Relaxed structures: P63/mmc SrIn2P2(0001) on P-6m2 InSe(0001)

1 cell of SrIn2P2(0001) on 1 of InSe(0001), with [1-210] along [11-20]; the film is strained by −2.0% and −2.0% in the plane and +1.4% along its normal. The learned potential PET-MAD placed the film on the substrate, for up to three pairs of terminations. DFT then relaxed up to 6 Å on each side of the interface, with the rest of the substrate held and the rest of the film rigid, and the same atoms of each slab alone.

The interface (14 In, 6 P, 8 Se and 3 Sr atoms), relaxed in r2SCAN+rVV10:
31
Lattice="4.026 0 0 -2.013 3.4866 0 0 0 71.68" pbc="T T F"
Se 0.005 0.007 7.047
In 0.005 2.331 8.319
In 0 2.324 11.108
Se 0 0 12.376
Se 2.013 1.162 15.498
In 0 0 16.766
In 0 0 19.553
Se 2.013 1.162 20.821
Se 0 0 23.943
In 0 2.324 25.211
In 0 2.324 27.999
Se 0 0 29.266
Se 2.013 1.162 32.388
In 4.025 0.001 33.654
In -1.969 3.454 36.462
Se 2.062 1.126 37.829
In -0.002 2.316 40.112
P 2.01 3.479 41.278
Sr 2.015 1.151 43.273
P 0.001 2.313 45.237
In 2.015 3.475 46.4
In 2.017 3.475 49.179
P 0.004 2.313 50.343
Sr 2.016 1.15 52.321
P 2.017 3.475 54.298
In 0.004 2.312 55.461
In 0.001 2.313 58.24
P 2.014 3.476 59.404
Sr 2.013 1.152 61.424
P 0 2.314 63.372
In 2.013 3.476 64.615

The strained slab of P63/mmc SrIn2P2(0001) alone (6 In, 6 P and 3 Sr atoms), relaxed in r2SCAN+rVV10:
15
Lattice="4.026 0 0 -2.013 3.4866 0 0 0 38.4" pbc="T T F"
In 0.015 2.305 6.992
P -1.997 3.467 8.154
Sr 2.029 1.142 10.147
P 0.016 2.304 12.116
In -1.997 3.466 13.28
In -1.995 3.465 16.059
P 0.018 2.303 17.223
Sr 2.031 1.141 19.2
P -1.995 3.465 21.178
In 0.018 2.303 22.341
In 0.016 2.304 25.12
P -1.997 3.466 26.284
Sr 2.028 1.143 28.304
P 0.014 2.305 30.252
In -1.998 3.467 31.495
